Relaxed point defects in Li2Se (Fm-3m)

Each is one defect in a periodic cell, named by the atoms that it adds and removes. Nearby atoms may have rearranged, and its site needn't be the most stable one. Unless it was free, the lattice is the bulk crystal's, which may come from another functional.

One interstitial H atom (HLi32Se16, charge +1), relaxed in HSE06:
49
Lattice="-5.9846 5.9846 -5.9846 5.9846 5.9846 -5.9846 -5.9846 -5.9846 -5.9846" pbc="T T T"
H -5.949 5.999 -16.538
Li -7.453 1.496 -13.461
Li -4.511 1.496 -13.461
Li -10.346 1.619 -13.515
Li -1.622 1.627 -13.516
Li -7.461 4.506 -13.458
Li -4.505 4.506 -13.454
Li -1.492 7.456 -13.459
Li -1.626 10.341 -13.519
Se -3.024 3.028 -11.969
Se -5.982 5.985 -11.967
Se -3.025 8.942 -11.969
Li -7.444 1.498 -10.482
Li -4.518 1.498 -10.479
Li -7.46 4.507 -10.471
Li -4.503 4.506 -10.471
Li -1.495 4.521 -10.479
Li -4.503 7.464 -10.469
Li -1.495 7.45 -10.48
Li -1.649 1.648 -10.403
Li -10.305 1.662 -10.392
Se -5.982 -3 -8.954
Se -8.986 0.001 -8.998
Se -2.98 0.001 -8.999
Se -5.982 3.002 -8.953
Se 0.003 2.982 -8.999
Se -2.998 5.985 -8.955
Se 3.004 5.985 -8.952
Se 0.003 8.988 -9
Li -7.477 -1.471 -7.477
Li -4.487 -1.471 -7.477
Li -4.487 1.472 -7.477
Li -1.477 1.479 -7.471
Li 1.48 1.479 -7.47
Li -4.359 4.366 -7.529
Li -1.469 4.49 -7.477
Li 1.473 4.49 -7.475
Se -5.982 5.985 -6.054
Se -2.955 -2.956 -5.986
Se -5.982 0 -5.986
Se -2.955 2.957 -5.986
Se 0.002 5.985 -5.986
Li -4.486 -1.462 -4.497
Li -4.486 1.465 -4.494
Li -1.476 1.479 -4.487
Li -1.461 4.488 -4.495
Li 1.467 4.488 -4.496
Li -4.326 4.329 -4.414
Li 4.339 4.34 -4.42
